Relaxed structures from a DFT study of these cases:
- a 2-atom Ru cluster on monolayer h-BN
- a single Ru adatom on monolayer h-BN
- a 3-atom Ru cluster on monolayer h-BN
- a 4-atom Ru cluster on monolayer h-BN
- a 5-atom Ru cluster on monolayer h-BN
- a 6-atom Ru cluster on monolayer h-BN

They can include metastable forms and reference structures, such as a clean host or a free molecule. Learned potentials proposed many of the starting structures, and made any amorphous part.

A slab (B25N25Ru3, net moment 8 μB), relaxed in rev-vdW-DF2:
53
Lattice="12.5465 0 0 6.2732 10.8656 0 0 0 18.5725" pbc="T T F"
B 2.509 0 1.936
N 1.258 0.726 1.934
N 3.76 0.726 1.938
B 1.256 2.175 1.927
B 3.762 2.174 1.927
N 2.509 2.897 1.913
N 5.016 2.899 1.935
N 12.55 2.9 1.939
B 2.51 4.344 1.928
B 5.018 4.346 1.938
B 12.547 4.346 1.938
N 3.764 5.067 1.939
N 13.801 5.067 1.936
B 0.007 0.006 2
B 5.011 0.004 2.002
B 6.265 2.176 2.001
B 11.299 2.178 2.004
N 7.524 2.903 2.01
N 10.043 2.905 2.004
B 7.527 4.35 1.972
B 10.039 4.35 1.97
N 6.273 5.07 1.952
N 8.783 5.072 1.966
N 11.293 5.071 1.952
B 3.764 6.511 2.003
B 6.275 6.516 1.969
B 8.783 6.519 1.961
B 11.289 6.517 1.971
B 13.803 6.51 2.001
N 5.022 7.235 2.003
N 7.529 7.243 1.965
N 10.036 7.243 1.965
N 12.544 7.238 2.009
B 7.531 8.691 1.97
B 10.033 8.692 1.969
N 6.28 9.418 2.008
N 8.782 9.417 1.951
N 11.283 9.418 2.002
N 6.256 0.733 2.067
N 11.308 0.735 2.068
B 8.786 2.194 2.058
N 15.057 7.224 2.068
B 5.035 8.679 2.056
B 12.527 8.685 2.056
N 8.782 0.746 2.166
N 13.783 9.405 2.164
N 16.33 9.406 2.164
B 7.508 0.014 2.272
B 10.06 0.01 2.273
B 15.053 8.668 2.271
Ru 8.303 0.611 4.432
Ru 14.136 9.056 4.429
Ru 16.452 9.886 4.428

A slab (B25N25Ru3, net moment 6 μB), relaxed in PBEsol:
53
Lattice="12.5185 0 0 6.2592 10.8413 0 0 0 18.5311" pbc="T T F"
B 2.502 0.001 1.942
N 1.252 0.722 1.948
N 3.753 0.724 1.942
B 3.755 2.169 1.948
B 7.51 8.673 1.948
N 8.761 9.397 1.942
B 0.002 0 1.964
B 5 0.006 1.974
B 7.506 0.022 2.047
N 6.254 0.729 1.989
N 8.765 0.727 2.047
N 11.269 0.725 1.986
B 1.253 2.166 1.965
B 6.256 2.175 1.975
B 8.763 2.173 2.014
B 11.268 2.168 1.993
N 2.504 2.886 1.96
N 5.006 2.891 1.955
N 7.511 2.892 1.989
N 10.015 2.891 2.009
N 12.518 2.888 1.986
B 2.507 4.33 2
B 5.006 4.337 1.959
B 7.509 4.338 1.976
B 10.011 4.334 2.014
B 12.524 4.329 2.033
N 3.758 5.054 1.974
N 6.26 5.059 1.957
N 8.762 5.059 1.989
N 11.264 5.055 2.048
B 3.76 6.502 1.982
B 6.258 6.505 1.959
B 8.756 6.504 1.975
B 11.245 6.498 2.048
N 5.013 7.229 1.974
N 7.51 7.228 1.955
N 10.007 7.229 1.989
N 15.04 7.217 2.014
B 5.014 8.674 2
B 10.006 8.676 1.974
N 6.264 9.398 1.96
N 11.254 9.403 1.997
B 16.283 10.84 2.032
N 13.772 5.041 2.065
N 12.506 7.227 2.099
B 12.495 8.687 2.115
N 13.764 9.407 2.099
N 16.291 9.403 2.065
B 13.799 6.493 2.198
B 15.047 8.654 2.198
Ru 12.924 7.072 4.261
Ru 14.109 9.123 4.261
Ru 14.314 7.638 6.022

A slab (B25N25Ru3, net moment 6 μB), relaxed in rev-vdW-DF2:
53
Lattice="12.5465 0 0 6.2732 10.8656 0 0 0 18.5725" pbc="T T F"
B 0.003 0 1.976
B 2.508 0.001 1.963
B 5.013 0.005 1.989
B 10.046 -0.001 2.027
N 1.256 0.724 1.965
N 3.762 0.725 1.963
N 6.269 0.73 2.001
N 8.784 0.728 2.044
N 11.295 0.726 1.991
B 1.256 2.171 1.975
B 3.764 2.174 1.965
B 6.271 2.179 1.988
B 8.782 2.177 2.017
B 11.293 2.173 1.997
N 2.51 2.893 1.97
N 5.018 2.898 1.969
N 7.527 2.899 1.999
N 10.037 2.898 2.011
N 12.546 2.894 1.99
B 2.512 4.341 1.995
B 5.017 4.347 1.968
B 7.525 4.348 1.987
B 10.033 4.344 2.017
B 12.551 4.339 2.025
N 3.765 5.066 1.971
N 6.273 5.071 1.967
N 8.781 5.071 1.998
N 11.29 5.067 2.042
N 13.802 5.054 2.047
B 3.767 6.517 1.971
B 6.272 6.52 1.968
B 8.776 6.519 1.987
B 11.272 6.513 2.049
N 5.023 7.245 1.972
N 7.527 7.244 1.969
N 10.03 7.245 2
N 15.07 7.236 1.987
B 5.025 8.693 1.996
B 7.527 8.693 1.965
B 10.029 8.695 1.989
N 6.278 9.418 1.97
N 8.781 9.418 1.964
N 11.282 9.423 2.007
N 16.325 9.424 2.048
B 7.524 0.021 2.05
N 12.534 7.244 2.112
B 12.525 8.705 2.11
N 13.795 9.427 2.113
B 13.828 6.508 2.171
B 15.079 8.675 2.172
Ru 13.001 7.053 4.319
Ru 14.193 9.119 4.32
Ru 14.479 7.576 6.042

A slab (B25N25Ru4, net moment 4 μB), relaxed in r2SCAN+rVV10:
54
Lattice="12.4975 0 0 6.2488 10.8232 0 0 0 18.5" pbc="T T F"
N 8.745 5.053 1.944
B 6.251 6.495 1.936
B 8.746 6.495 1.932
N 5.003 7.218 1.939
N 7.499 7.216 1.921
N 9.995 7.218 1.935
B 5 8.658 1.945
B 7.499 8.656 1.934
B 9.998 8.658 1.948
N 6.249 9.376 1.939
N 8.749 9.376 1.947
B 7.499 0 1.986
N 1.25 0.704 2.033
N 3.752 0.713 2.021
N 6.25 0.721 1.993
N 8.747 0.721 1.988
N 11.245 0.712 2.003
B 6.253 2.164 1.996
B 8.744 2.165 1.989
B 11.23 2.155 2.028
N 5.008 2.888 2.026
N 7.498 2.887 1.975
N 9.989 2.889 2.006
B 5.004 4.336 2.008
B 7.498 4.331 1.955
B 9.992 4.336 1.99
N 3.765 5.06 2.044
N 6.252 5.053 1.951
N 11.233 5.061 2.02
N 13.748 5.066 1.995
B 3.758 6.496 1.989
B 11.239 6.496 1.976
B 13.748 6.514 2
N 12.492 7.222 1.989
N 15.003 7.221 1.998
B 12.496 8.662 1.981
B 14.999 8.662 1.984
N 11.248 9.38 1.97
N 13.748 9.381 1.984
N 16.247 9.379 1.967
B 6.249 10.813 1.988
B 8.748 10.814 2.002
B 11.251 10.819 1.992
B 16.243 10.819 1.985
B 3.768 2.154 2.064
N 12.483 2.872 2.066
B 1.247 2.142 2.187
N 2.518 2.871 2.156
B 2.51 4.347 2.22
B 12.485 4.344 2.177
Ru 13.741 4.825 4.19
Ru 12.582 2.78 4.352
Ru 2.615 2.896 4.512
Ru 13.784 3.233 6.31

A slab (B25N25Ru4), relaxed in r2SCAN+rVV10:
54
Lattice="12.4975 0 0 6.2488 10.8232 0 0 0 18.5" pbc="T T F"
B 0.003 0.005 1.984
B 2.5 0 1.964
B 7.498 0 1.991
B 9.998 0.004 2.01
N 1.251 0.723 1.969
N 3.749 0.719 1.968
N 6.249 0.72 1.985
N 8.749 0.721 2.002
N 11.248 0.723 1.994
B 1.251 2.165 1.975
B 3.746 2.16 1.989
B 6.246 2.159 2.008
B 8.753 2.162 2.005
B 11.25 2.166 1.987
N 2.498 2.883 1.981
N 4.998 2.875 2.016
N 7.501 2.881 2.021
N 9.999 2.886 1.993
N 12.498 2.886 1.975
B 7.518 4.319 2.03
B 10.004 4.329 1.984
B 12.499 4.329 1.976
B 14.993 4.327 1.99
N 3.74 5.044 2.006
N 8.754 5.051 1.992
N 11.249 5.051 1.97
N 13.745 5.051 1.981
B 8.754 6.497 1.985
B 11.248 6.494 1.965
B 13.742 6.494 1.989
N 7.508 7.221 2
N 10 7.216 1.96
N 12.494 7.216 1.968
N 14.985 7.22 2.016
B 7.504 8.662 1.983
B 9.999 8.659 1.961
B 12.495 8.658 1.973
B 14.99 8.658 2.012
B 17.499 8.681 2.035
N 6.253 9.386 1.989
N 8.75 9.381 1.959
N 11.247 9.38 1.963
N 13.745 9.382 1.986
N 16.244 9.384 2.029
B 11.246 10.822 1.972
B 4.98 4.316 2.106
N 6.258 5.041 2.089
B 6.266 6.506 2.126
B 16.226 6.484 2.112
N 4.995 7.228 2.077
Ru 6.036 5.086 4.389
Ru 4.869 7.012 4.355
Ru 5.421 4.746 6.504
Ru 4.254 6.717 6.476

A slab (B25N25Ru4, net moment 2 μB), relaxed in r2SCAN+rVV10:
54
Lattice="12.4975 0 0 6.2488 10.8232 0 0 0 18.5" pbc="T T F"
N 10.017 7.223 1.632
N 12.512 7.218 1.822
B 12.506 8.663 1.823
N 11.26 9.391 1.822
B 7.501 0.001 1.926
N 6.251 0.722 1.93
B 7.49 4.321 1.945
N 6.239 5.045 1.922
B 6.237 6.489 1.948
B 11.243 6.525 1.914
B 13.747 6.499 1.936
N 14.998 7.217 1.937
B 10.026 8.635 1.933
B 14.999 8.66 1.929
N 13.755 9.384 1.876
B 11.253 10.821 1.929
B 9.998 0 2.036
N 3.75 0.72 2.038
N 8.75 0.721 1.994
B 3.748 2.163 2.04
B 6.246 2.162 1.959
B 8.745 2.161 2.018
N 4.995 2.883 1.978
N 7.496 2.88 1.968
B 4.993 4.326 1.96
B 14.995 4.33 2.044
N 3.744 5.049 1.982
N 8.739 5.035 1.962
N 13.745 5.053 2.048
B 8.788 6.514 1.999
B 16.242 6.493 1.964
N 4.992 7.216 1.971
N 7.48 7.214 1.966
B 17.491 8.657 2.019
N 16.247 9.382 1.996
B 2.503 0.007 2.121
B 12.495 0 2.131
N 11.248 0.722 2.114
B 1.251 2.166 2.145
B 11.247 2.163 2.133
N 2.498 2.885 2.094
N 9.997 2.882 2.091
B 9.983 4.32 2.081
B 12.503 4.331 2.132
B 7.481 8.651 2.078
N 6.243 9.381 2.088
N 8.753 9.372 2.143
N 1.251 0.72 2.161
N 12.496 2.888 2.164
N 11.241 5.062 2.157
Ru 8.675 6.504 4.134
Ru 9.289 8.688 4.342
Ru 10.849 5.883 4.427
Ru 11.357 8.02 4.891

A slab (B25N25Ru4, net moment 4 μB), relaxed in r2SCAN+rVV10:
54
Lattice="12.4975 0 0 6.2488 10.8232 0 0 0 18.5" pbc="T T F"
N 13.752 5.053 1.937
B 13.749 6.495 1.927
B 16.245 6.495 1.942
N 4.995 7.218 1.949
N 12.501 7.218 1.926
N 14.997 7.216 1.925
B 12.498 8.658 1.947
B 14.997 8.656 1.94
B 2.499 0 1.996
N 1.251 0.721 1.998
N 3.748 0.721 2.001
N 6.245 0.714 2.025
N 8.748 0.704 2.035
N 11.251 0.713 2.01
B 1.254 2.164 1.992
B 3.745 2.164 2.002
B 11.266 2.156 2.022
N 2.5 2.887 1.98
N 4.99 2.888 2.031
N 10.013 2.873 2.046
N 12.507 2.888 1.999
B 2.5 4.33 1.956
B 4.994 4.336 2.01
B 12.504 4.335 1.976
N 3.746 5.053 1.956
N 6.233 5.061 2.039
N 8.748 5.065 1.976
N 11.264 5.06 1.994
B 6.239 6.496 1.992
B 8.748 6.513 1.991
B 11.257 6.496 1.96
N 7.493 7.221 2.002
N 10.004 7.221 1.979
B 4.998 8.658 1.957
B 7.497 8.662 1.992
B 10 8.662 1.981
N 6.249 9.379 1.982
N 8.748 9.381 1.992
N 11.248 9.38 1.971
N 13.747 9.376 1.952
N 16.247 9.376 1.95
B 6.252 10.819 1.996
B 11.245 10.819 1.998
B 13.748 10.815 2.006
B 16.246 10.814 1.994
B 6.231 2.154 2.066
B 8.752 2.144 2.184
N 7.48 2.872 2.153
B 7.488 4.348 2.211
B 10.011 4.345 2.152
Ru 8.762 4.838 4.172
Ru 9.91 2.784 4.327
Ru 7.384 2.912 4.511
Ru 8.722 3.257 6.299

A slab (B25N25Ru4, net moment 4 μB), relaxed in r2SCAN+rVV10:
54
Lattice="12.4975 0 0 6.2488 10.8232 0 0 0 18.5" pbc="T T F"
B 12.496 -0.001 1.934
N 1.234 0.712 1.923
N 11.242 0.723 1.944
N 6.247 9.375 1.944
B 7.506 -0.001 1.984
B 10.001 0.001 1.953
N 6.256 0.722 2.001
N 8.749 0.722 1.964
B 6.257 2.166 1.993
B 8.749 2.164 1.961
B 11.242 2.165 1.981
N 5.009 2.892 2.015
N 7.5 2.887 1.965
N 9.993 2.888 1.964
N 12.482 2.894 2.038
B 5.005 4.336 1.993
B 7.5 4.33 1.963
B 9.996 4.329 1.971
B 12.489 4.328 2.021
B 15 4.352 2.044
N 3.754 5.057 2.002
N 6.25 5.052 1.965
N 8.747 5.05 1.964
N 11.245 5.053 1.986
N 13.745 5.056 2.037
B 3.752 6.501 1.985
B 6.249 6.495 1.961
B 8.747 6.492 1.971
B 11.247 6.493 1.992
B 13.747 6.498 2.012
N 5 7.216 1.964
N 7.498 7.21 1.964
N 9.998 7.212 1.986
N 12.498 7.215 2.006
N 14.998 7.217 1.994
B 5.001 8.661 1.953
B 7.496 8.654 1.981
B 9.993 8.652 2.02
B 12.502 8.656 2.011
B 15 8.661 1.979
N 8.748 9.362 2.038
N 11.251 9.375 2.036
N 13.749 9.38 1.993
N 16.247 9.38 1.954
B 11.269 10.814 2.044
N 3.766 0.718 2.106
B 3.771 2.177 2.102
N 2.505 2.902 2.108
B 13.722 2.14 2.166
B 8.714 10.813 2.167
Ru 3.181 0.557 4.291
Ru 2.073 2.475 4.292
Ru 13.168 1.657 5.876
Ru 8.021 10.571 5.872

A slab (B25N25Ru4, net moment 4 μB), relaxed in PBEsol:
54
Lattice="12.5185 0 0 6.2592 10.8413 0 0 0 18.5311" pbc="T T F"
N 10.039 7.242 1.615
B 7.514 0.002 1.934
N 6.262 0.725 1.942
B 5 4.332 1.941
B 7.499 4.329 1.937
N 6.248 5.053 1.9
B 6.246 6.498 1.939
B 8.807 6.53 1.934
N 12.537 7.235 1.907
N 15.025 7.229 1.943
B 12.53 8.68 1.888
B 15.025 8.674 1.935
N 11.283 9.408 1.907
N 13.781 9.402 1.897
B 10.015 0 2.022
N 3.755 0.723 2.049
N 8.765 0.723 1.984
B 3.754 2.167 2.031
B 6.256 2.166 1.955
B 8.759 2.164 2.009
N 5.003 2.888 1.966
N 7.508 2.887 1.962
B 15.02 4.336 2.032
N 8.753 5.047 1.96
N 3.751 5.057 1.967
B 11.252 6.542 2.006
B 13.772 6.51 1.966
B 16.27 6.503 1.956
N 5.002 7.227 1.964
N 7.496 7.225 1.962
B 10.039 8.642 2.007
B 17.52 8.672 2.011
N 16.275 9.398 1.985
B 11.272 10.84 1.965
B 2.504 0.012 2.131
B 12.515 0.001 2.117
N 1.249 0.723 2.144
N 11.266 0.722 2.094
B 1.253 2.169 2.126
B 11.266 2.165 2.117
N 2.502 2.89 2.076
N 10.012 2.883 2.083
N 12.518 2.889 2.145
B 10 4.321 2.089
B 12.529 4.331 2.131
N 13.771 5.059 2.05
B 7.49 8.668 2.09
N 6.251 9.397 2.084
N 11.264 5.056 2.159
N 8.758 9.396 2.159
Ru 8.71 6.476 4.037
Ru 10.89 5.901 4.262
Ru 9.312 8.649 4.262
Ru 11.365 8.001 4.842

A slab (B25N25Ru4, net moment 4 μB), relaxed in rev-vdW-DF2:
54
Lattice="12.5465 0 0 6.2732 10.8656 0 0 0 18.5725" pbc="T T F"
N 10.057 7.254 1.66
B 7.53 0.001 1.934
N 6.275 0.726 1.943
B 7.518 4.338 1.948
N 6.264 5.065 1.924
N 12.563 7.249 1.883
N 15.058 7.245 1.947
B 12.555 8.698 1.869
B 15.058 8.694 1.937
N 11.305 9.428 1.89
N 13.81 9.422 1.893
B 10.037 0 2.026
N 8.784 0.724 1.987
B 3.763 2.172 2.04
B 6.27 2.171 1.962
B 8.779 2.169 2.009
N 5.015 2.895 1.979
N 7.525 2.893 1.966
B 5.012 4.343 1.96
B 15.054 4.346 2.042
N 3.76 5.069 1.983
N 8.774 5.056 1.972
B 6.262 6.514 1.959
B 8.822 6.54 1.988
B 11.284 6.55 1.975
B 13.803 6.524 1.958
B 16.307 6.518 1.969
N 5.013 7.244 1.978
N 7.513 7.243 1.99
B 10.061 8.668 1.999
B 17.559 8.691 2.019
N 16.311 9.418 1.992
B 11.297 10.864 1.96
B 2.51 0.011 2.129
B 12.543 0.002 2.118
N 1.253 0.725 2.146
N 3.764 0.724 2.05
N 11.291 0.724 2.096
B 1.256 2.174 2.13
B 11.291 2.17 2.114
N 2.508 2.897 2.086
N 10.036 2.89 2.074
N 12.546 2.897 2.145
B 10.024 4.331 2.079
B 12.555 4.342 2.128
N 13.801 5.071 2.05
B 7.509 8.69 2.093
N 6.266 9.419 2.085
N 11.288 5.07 2.159
N 8.78 9.416 2.164
Ru 8.73 6.508 4.127
Ru 9.364 8.687 4.344
Ru 10.919 5.904 4.366
Ru 11.427 8.014 4.932

A slab (B25N25Ru4, net moment 4 μB), relaxed in PBEsol:
54
Lattice="12.5185 0 0 6.2592 10.8413 0 0 0 18.5311" pbc="T T F"
N 8.762 5.075 1.945
N 13.775 5.062 1.927
B 13.773 6.506 1.915
B 16.272 6.506 1.929
N 5.003 7.23 1.938
N 12.523 7.231 1.919
N 15.022 7.228 1.911
B 5.007 8.672 1.948
B 12.519 8.673 1.949
B 15.021 8.67 1.932
N 16.274 9.39 1.941
B 2.503 0 2.005
N 1.253 0.722 2.004
N 3.754 0.722 2.019
N 11.27 0.711 2.015
B 1.256 2.168 1.996
B 3.75 2.168 2.018
B 11.286 2.159 2.02
N 2.504 2.892 1.984
N 10.031 2.877 2
N 12.529 2.894 1.999
B 2.504 4.338 1.951
B 5.001 4.344 2.021
B 12.526 4.343 1.968
N 3.752 5.062 1.951
N 11.284 5.07 1.985
B 6.249 6.507 1.992
B 8.762 6.525 1.989
B 11.277 6.508 1.954
N 7.504 7.234 2.005
N 10.021 7.234 1.979
B 7.509 8.676 1.996
B 10.016 8.677 1.987
N 6.259 9.395 1.981
N 8.763 9.397 1.999
N 11.267 9.395 1.981
N 13.77 9.391 1.956
B 6.263 10.837 2
B 11.263 10.837 2.019
B 13.771 10.832 2.027
B 16.273 10.83 1.999
N 6.255 0.713 2.06
N 8.763 0.701 2.057
B 6.238 2.156 2.111
N 4.996 2.893 2.057
B 10.027 4.351 2.131
N 6.241 5.071 2.054
B 8.774 2.148 2.218
N 7.491 2.877 2.191
B 7.503 4.36 2.23
Ru 8.791 4.842 4.109
Ru 9.879 2.768 4.225
Ru 7.378 2.956 4.475
Ru 8.739 3.268 6.234

A slab (B25N25Ru4, net moment 4 μB), relaxed in rev-vdW-DF2:
54
Lattice="12.5465 0 0 6.2732 10.8656 0 0 0 18.5725" pbc="T T F"
N 13.805 5.073 1.943
B 13.803 6.521 1.936
B 16.308 6.52 1.945
N 12.55 7.247 1.938
N 15.056 7.244 1.933
B 2.509 0 2.005
N 1.256 0.724 2.004
N 3.763 0.724 2.014
N 6.27 0.716 2.047
N 11.295 0.715 2.014
B 1.259 2.173 1.995
B 3.76 2.173 2.011
B 11.31 2.164 2.022
N 2.509 2.898 1.985
N 5.01 2.899 2.042
N 10.052 2.885 2.028
N 12.556 2.9 1.999
B 2.51 4.347 1.96
B 5.013 4.353 2.015
B 12.553 4.352 1.975
N 3.76 5.073 1.959
N 6.257 5.08 2.046
N 8.782 5.085 1.971
N 11.307 5.08 1.993
B 6.263 6.521 1.994
B 8.782 6.539 1.995
B 11.301 6.523 1.965
N 5.014 7.246 1.951
N 7.522 7.25 2.006
N 10.043 7.25 1.985
B 5.018 8.692 1.961
B 7.526 8.696 1.999
B 10.039 8.697 1.992
B 12.547 8.693 1.962
B 15.055 8.69 1.951
N 6.273 9.416 1.987
N 8.782 9.418 2.002
N 11.292 9.417 1.987
N 13.801 9.413 1.97
N 16.31 9.412 1.957
B 6.276 10.861 2.001
B 11.289 10.862 2.014
B 13.802 10.857 2.028
B 16.309 10.856 2.005
N 8.782 0.706 2.059
B 6.255 2.162 2.09
B 10.05 4.36 2.131
B 8.789 2.154 2.212
N 7.508 2.885 2.188
B 7.518 4.366 2.22
Ru 8.791 4.868 4.163
Ru 9.881 2.786 4.297
Ru 7.359 2.983 4.571
Ru 8.738 3.28 6.329

A slab (B25N25Ru5, net moment 8 μB), relaxed in r2SCAN+rVV10:
55
Lattice="12.4975 0 0 6.2488 10.8232 0 0 0 18.5" pbc="T T F"
N 12.489 2.894 1.794
N 1.249 0.703 1.99
N 3.753 0.715 1.99
N 6.248 0.72 1.987
N 8.743 0.716 1.995
N 11.247 0.709 1.993
B 3.766 2.157 1.98
B 6.248 2.162 1.979
B 8.727 2.155 2.014
B 11.277 2.168 2.037
N 2.521 2.882 1.993
N 5.007 2.887 1.961
N 7.492 2.886 1.992
B 2.527 4.335 2.002
B 5.007 4.33 1.959
B 7.49 4.33 2.002
N 3.765 5.058 1.953
N 6.249 5.053 1.967
N 8.733 5.056 2.048
N 13.768 5.071 1.982
B 3.757 6.5 1.955
B 6.249 6.495 1.969
B 8.74 6.497 2.029
B 13.757 6.515 2.004
N 5.002 7.217 1.952
N 7.497 7.215 1.988
N 9.992 7.219 2.048
N 12.496 7.22 2.025
N 15.006 7.225 1.97
B 5 8.658 1.962
B 7.497 8.657 1.98
B 9.995 8.662 2.013
B 12.496 8.661 2.007
B 15.001 8.665 1.976
N 6.249 9.372 1.968
N 8.748 9.376 1.984
N 11.247 9.378 2.009
N 13.746 9.379 1.99
N 16.248 9.38 1.965
B 6.25 10.812 1.988
B 8.743 10.818 1.984
B 11.248 10.82 1.995
B 13.743 10.819 1.991
B 16.251 10.819 1.983
B 13.713 2.168 2.069
N 9.981 2.876 2.062
B 9.973 4.334 2.14
B 12.512 4.301 2.146
B 11.242 6.507 2.076
N 11.23 5.061 2.156
Ru 1.865 2.509 4.17
Ru 10.53 2.466 4.231
Ru 13.437 4.686 4.15
Ru 11.031 4.686 4.523
Ru 12.544 2.829 5.589

A slab (B25N25Ru5), relaxed in r2SCAN+rVV10:
55
Lattice="12.4975 0 0 6.2488 10.8232 0 0 0 18.5" pbc="T T F"
B 9.998 4.33 1.93
N 8.751 5.053 1.914
N 11.243 5.054 1.923
B 8.751 6.495 1.903
B 11.246 6.495 1.908
N 7.502 7.217 1.915
N 9.998 7.215 1.891
N 12.494 7.218 1.924
B 7.5 8.658 1.931
B 9.998 8.656 1.909
B 12.497 8.658 1.937
N 8.748 9.374 1.925
N 11.249 9.376 1.925
B 9.999 0 1.997
N 1.245 0.705 2.04
N 3.751 0.701 2.034
N 6.251 0.717 2.02
N 8.749 0.721 1.994
N 11.246 0.72 2.008
B 6.27 2.158 2.034
B 8.753 2.164 1.977
B 11.241 2.165 2.003
N 7.507 2.889 1.983
N 9.996 2.887 1.962
N 12.481 2.891 2.041
B 7.507 4.333 1.96
B 12.49 4.336 1.995
N 6.262 5.059 1.994
N 13.73 5.062 2.029
B 6.257 6.499 1.961
B 13.738 6.495 1.986
B 16.251 6.516 2.038
N 5.005 7.221 1.985
N 14.994 7.22 2.02
B 5.001 8.663 1.978
B 14.996 8.662 1.994
N 6.248 9.378 1.963
N 13.747 9.38 1.974
N 16.247 9.381 1.994
B 6.246 10.817 2.003
B 8.75 10.813 1.997
B 11.244 10.815 1.988
B 13.75 10.821 1.994
B 13.725 2.152 2.11
N 2.478 2.874 2.133
N 5.019 2.883 2.105
B 5.023 4.342 2.137
N 3.757 5.069 2.113
B 3.755 2.14 2.263
B 14.977 4.346 2.256
Ru 2.213 2.731 4.321
Ru 4.65 2.802 4.378
Ru 3.515 4.795 4.391
Ru 3.583 2.237 6.353
Ru 2.496 4.168 6.355

A slab (B25N25Ru5, net moment 2 μB), relaxed in r2SCAN+rVV10:
55
Lattice="12.4975 0 0 6.2488 10.8232 0 0 0 18.5" pbc="T T F"
N 11.231 5.061 1.561
B 11.222 2.136 1.828
N 9.981 2.868 1.809
N 12.487 2.874 1.814
B 12.463 4.349 1.774
N 13.752 5.066 1.815
B 13.759 6.531 1.829
N 12.505 7.239 1.812
B 7.497 0.001 1.928
N 8.744 0.716 1.879
N 11.248 0.698 1.859
B 8.74 2.158 1.903
N 15.017 7.227 1.858
B 12.5 8.669 1.905
B 15.003 8.666 1.868
N 13.75 9.386 1.88
N 16.252 9.377 1.89
B 16.243 10.814 1.868
N 6.246 0.723 2.025
N 7.494 2.884 2.028
B 10.037 4.33 2.001
B 3.761 6.502 1.972
B 11.266 6.459 2.004
N 5.008 7.216 2.007
B 5.003 8.656 1.962
N 6.253 9.372 2.009
N 11.247 9.385 2.031
B 6.247 10.809 1.974
B 5 -0.001 2.077
N 1.244 0.71 2.081
B 6.25 2.164 2.075
B 13.722 2.151 2.134
B 5.001 4.336 2.132
B 7.498 4.326 2.11
B 14.997 4.357 2.13
N 3.757 5.062 2.077
N 6.25 5.051 2.13
B 6.252 6.494 2.099
N 7.5 7.215 2.139
B 7.5 8.656 2.1
B 10 8.66 2.111
N 8.748 9.379 2.132
B 8.743 10.818 2.135
N 3.747 0.722 2.166
B 3.764 2.156 2.205
N 2.492 2.891 2.246
N 4.998 2.888 2.164
N 8.746 5.048 2.152
B 8.747 6.495 2.162
N 9.999 7.219 2.152
Ru 12.022 3.138 3.972
Ru 13.287 5.31 3.97
Ru 10.166 4.348 4.283
Ru 11.32 6.332 4.286
Ru 1.932 3.205 4.382

A slab (B25N25Ru5), relaxed in r2SCAN+rVV10:
55
Lattice="12.4975 0 0 6.2488 10.8232 0 0 0 18.5" pbc="T T F"
B 2.499 4.33 1.936
N 3.747 5.053 1.922
N 13.753 5.054 1.929
B 13.749 6.495 1.914
B 16.245 6.495 1.91
N 4.996 7.217 1.924
N 12.501 7.218 1.93
N 14.997 7.215 1.896
B 4.998 8.658 1.936
B 12.498 8.658 1.939
B 14.997 8.656 1.909
N 13.746 9.376 1.923
N 16.247 9.374 1.923
B 2.499 0 1.999
N 1.252 0.72 2.009
N 3.749 0.721 1.994
N 6.247 0.717 2.013
N 8.747 0.702 2.007
N 11.251 0.705 2.037
B 1.256 2.166 2.005
B 3.745 2.164 1.979
B 6.228 2.157 2.034
N 2.502 2.887 1.966
N 4.991 2.889 1.986
N 12.514 2.891 2.039
B 4.991 4.333 1.967
B 12.505 4.337 1.997
N 6.236 5.059 2.001
N 11.265 5.062 2.028
B 6.241 6.499 1.97
B 8.744 6.516 2.038
B 11.257 6.495 1.99
N 7.492 7.222 1.992
N 10.001 7.22 2.023
B 7.497 8.663 1.984
B 9.999 8.662 1.998
N 6.249 9.377 1.969
N 8.748 9.381 1.999
N 11.248 9.38 1.975
B 6.252 10.817 2.006
B 11.245 10.821 1.992
B 13.751 10.815 1.976
B 16.245 10.812 1.987
B 11.27 2.152 2.105
N 7.479 2.883 2.108
N 10.017 2.873 2.113
B 7.476 4.344 2.137
N 8.741 5.07 2.101
B 8.744 2.137 2.235
B 10.017 4.346 2.257
Ru 10.284 2.697 4.288
Ru 7.84 2.801 4.391
Ru 9.016 4.783 4.371
Ru 8.913 2.202 6.318
Ru 10.058 4.13 6.322

A slab (B25N25Ru5, net moment 2 μB), relaxed in PBEsol:
55
Lattice="12.5185 0 0 6.2592 10.8413 0 0 0 18.5311" pbc="T T F"
N 11.25 5.069 1.518
N 9.994 2.87 1.816
N 12.504 2.882 1.833
B 12.479 4.359 1.764
N 13.772 5.077 1.831
N 12.526 7.255 1.817
B 7.508 0.001 1.919
N 8.758 0.716 1.876
N 11.266 0.696 1.88
B 11.237 2.135 1.858
B 8.751 2.16 1.9
B 13.784 6.547 1.856
N 15.045 7.242 1.879
B 12.52 8.688 1.9
B 15.029 8.682 1.874
N 13.774 9.403 1.876
N 16.281 9.392 1.893
B 16.27 10.831 1.874
N 6.255 0.725 2.009
N 7.504 2.889 2.013
B 10.059 4.339 1.984
B 3.769 6.514 1.988
B 11.286 6.465 1.985
N 5.019 7.228 2.009
B 5.013 8.67 1.963
N 6.264 9.386 2.01
N 11.265 9.403 2.015
B 6.258 10.825 1.99
B 5.007 0.001 2.064
N 1.244 0.707 2.106
B 6.258 2.168 2.063
B 5.01 4.345 2.139
B 7.512 4.333 2.102
N 3.766 5.074 2.103
N 6.262 5.059 2.126
N 8.763 5.055 2.147
B 6.265 6.504 2.096
N 7.515 7.225 2.134
N 10.019 7.229 2.147
B 7.514 8.668 2.097
B 10.018 8.674 2.103
N 8.764 9.393 2.128
B 8.757 10.835 2.141
N 3.752 0.722 2.165
B 3.774 2.158 2.218
B 13.741 2.152 2.188
N 5.006 2.894 2.164
B 15.022 4.37 2.184
B 8.764 6.504 2.16
N 2.497 2.895 2.261
Ru 12.082 3.147 3.921
Ru 13.328 5.3 3.918
Ru 10.236 4.321 4.209
Ru 11.392 6.317 4.21
Ru 1.978 3.192 4.296
